Relaxed structures: Fd-3m Si(110) on R-3m Sr3V2O8(01-12)

2 cells of Si(110) on 1 of Sr3V2O8(01-12), with [001] along [2-1-10]; the film is strained by +2.7% and −3.1% in the plane and −0.2% along its normal. The learned potential PET-MAD placed the film on the substrate, for up to three pairs of terminations. DFT then relaxed up to 6 Å on each side of the interface, with the rest of the substrate held and the rest of the film rigid, and the same atoms of each slab alone.

The interface (H4O40Si48Sr15V10), relaxed in r2SCAN+rVV10:
117
Lattice="5.5787 0 0 0 7.4446 0 0 0 60.48" pbc="T T F"
O 2.357 3.592 7.508
Sr 0.085 2.872 8.157
O 2.166 6.242 8.279
V 2.667 4.714 8.734
O 4.34 4.606 9.284
O 4.301 1.289 9.551
O 1.394 1.445 9.669
Sr 0.251 6.611 9.862
O 1.555 4.329 10.027
V 2.867 1.159 10.484
O 2.736 7.092 11.261
Sr 0.032 2.866 11.508
O 2.986 2.357 11.706
O 5.513 5.377 12.048
Sr 2.804 4.875 12.291
O 0.037 0.682 12.521
V 0 6.603 13.248
O 1.395 3.368 13.906
O 4.183 3.368 13.906
Sr 2.789 1.174 14.066
O 1.395 6.424 14.227
O 4.183 6.424 14.227
V 0 3.189 14.885
O 0 1.658 15.62
Sr 2.789 4.953 15.826
O 0 4.414 16.085
O 2.789 0.024 16.403
Sr 0 6.93 16.663
O 2.789 2.78 16.868
V 2.789 1.248 17.603
O 1.394 5.458 18.262
O 4.185 5.458 18.262
Sr 0 3.264 18.422
O 1.394 1.07 18.583
O 4.185 1.07 18.583
V 2.789 5.28 19.241
O 2.789 3.748 19.976
Sr 0 7.043 20.181
O 2.789 6.504 20.441
O 0 2.114 20.759
Sr 2.789 1.576 21.019
O 0 4.87 21.224
V 0 3.339 21.959
O 1.395 0.104 22.618
O 4.183 0.104 22.618
Sr 2.789 5.354 22.778
O 1.395 3.16 22.938
O 4.183 3.16 22.938
V 0 7.37 23.597
O 5.564 5.806 24.231
Sr 2.783 1.645 24.56
O 0 1.106 24.858
O 2.792 4.129 25.085
Sr 5.558 3.668 25.308
O 2.743 6.898 25.502
V 2.749 5.38 26.259
O 4.144 2.113 27.104
O 1.285 5.173 27.106
O 1.453 2.037 27.226
O 4.188 5.245 27.157
Sr 5.52 7.362 27.244
V 2.846 1.944 28.202
Sr 5.488 3.802 28.644
O 3.198 0.409 29.052
O 3.115 3.366 29.259
Si 1.126 5.735 30.564
Si 2.53 0.121 30.653
Si 0.98 1.833 30.729
Si 2.369 3.72 30.802
Si 3.951 0.023 32.533
Si 3.96 3.799 32.544
Si 5.41 5.649 32.527
Si 5.299 1.891 32.652
Si 2.552 0.03 34.454
Si 1.157 1.91 34.501
Si 2.561 3.787 34.465
Si 1.128 5.63 34.486
Si 3.928 0.048 36.395
Si 5.342 1.91 36.395
Si 3.928 3.77 36.395
Si 5.342 5.632 36.395
Si 2.553 0.049 38.31
Si 1.139 1.909 38.31
Si 2.553 3.771 38.31
Si 1.139 5.631 38.31
Si 3.928 0.048 40.226
Si 5.342 1.91 40.226
Si 3.928 3.77 40.226
Si 5.342 5.632 40.226
Si 2.553 0.049 42.141
Si 1.139 1.909 42.141
Si 2.553 3.771 42.141
Si 1.139 5.631 42.141
Si 3.928 0.048 44.056
Si 5.342 1.91 44.056
Si 3.928 3.77 44.056
Si 5.342 5.632 44.056
Si 2.553 0.049 45.971
Si 1.139 1.909 45.971
Si 2.553 3.771 45.971
Si 1.139 5.631 45.971
Si 3.931 0.052 47.879
Si 5.341 1.913 47.88
Si 3.931 3.774 47.879
Si 5.341 5.635 47.88
Si 2.549 0.054 49.786
Si 1.143 1.916 49.786
Si 2.549 3.776 49.786
Si 1.143 5.638 49.786
Si 3.942 0.059 51.67
Si 5.326 1.92 51.669
Si 3.942 3.782 51.67
Si 5.326 5.643 51.669
H 3.106 0.06 52.909
H 0.583 1.923 52.909
H 3.106 3.782 52.909
H 0.583 5.645 52.909

The strained slab of Fd-3m Si(110) alone (H4Si48), relaxed in r2SCAN+rVV10:
52
Lattice="5.5787 0 0 0 7.4446 0 0 0 35.84" pbc="T T F"
Si 0.97 1.895 6.7
Si 0.97 5.617 6.7
Si 2.131 0.034 7.413
Si 2.131 3.756 7.413
Si 3.957 0.033 8.813
Si 5.351 1.894 8.757
Si 3.957 3.755 8.813
Si 5.351 5.617 8.757
Si 2.525 0.034 10.722
Si 1.106 1.895 10.705
Si 2.525 3.756 10.722
Si 1.106 5.617 10.705
Si 3.91 0.035 12.635
Si 5.323 1.896 12.635
Si 3.91 3.757 12.635
Si 5.323 5.619 12.635
Si 2.534 0.035 14.551
Si 1.12 1.896 14.551
Si 2.534 3.757 14.551
Si 1.12 5.618 14.551
Si 3.91 0.035 16.466
Si 5.323 1.896 16.466
Si 3.91 3.757 16.466
Si 5.323 5.619 16.466
Si 2.534 0.035 18.381
Si 1.12 1.896 18.381
Si 2.534 3.757 18.381
Si 1.12 5.618 18.381
Si 3.91 0.035 20.297
Si 5.323 1.896 20.297
Si 3.91 3.757 20.297
Si 5.323 5.619 20.297
Si 2.534 0.035 22.212
Si 1.12 1.896 22.212
Si 2.534 3.757 22.212
Si 1.12 5.618 22.212
Si 3.912 0.038 24.12
Si 5.322 1.9 24.12
Si 3.912 3.76 24.12
Si 5.322 5.622 24.12
Si 2.53 0.041 26.027
Si 1.124 1.903 26.026
Si 2.53 3.763 26.027
Si 1.124 5.625 26.026
Si 3.924 0.046 27.911
Si 5.307 1.907 27.91
Si 3.924 3.768 27.911
Si 5.307 5.629 27.91
H 3.087 0.046 29.15
H 0.565 1.909 29.149
H 3.087 3.768 29.15
H 0.565 5.632 29.149
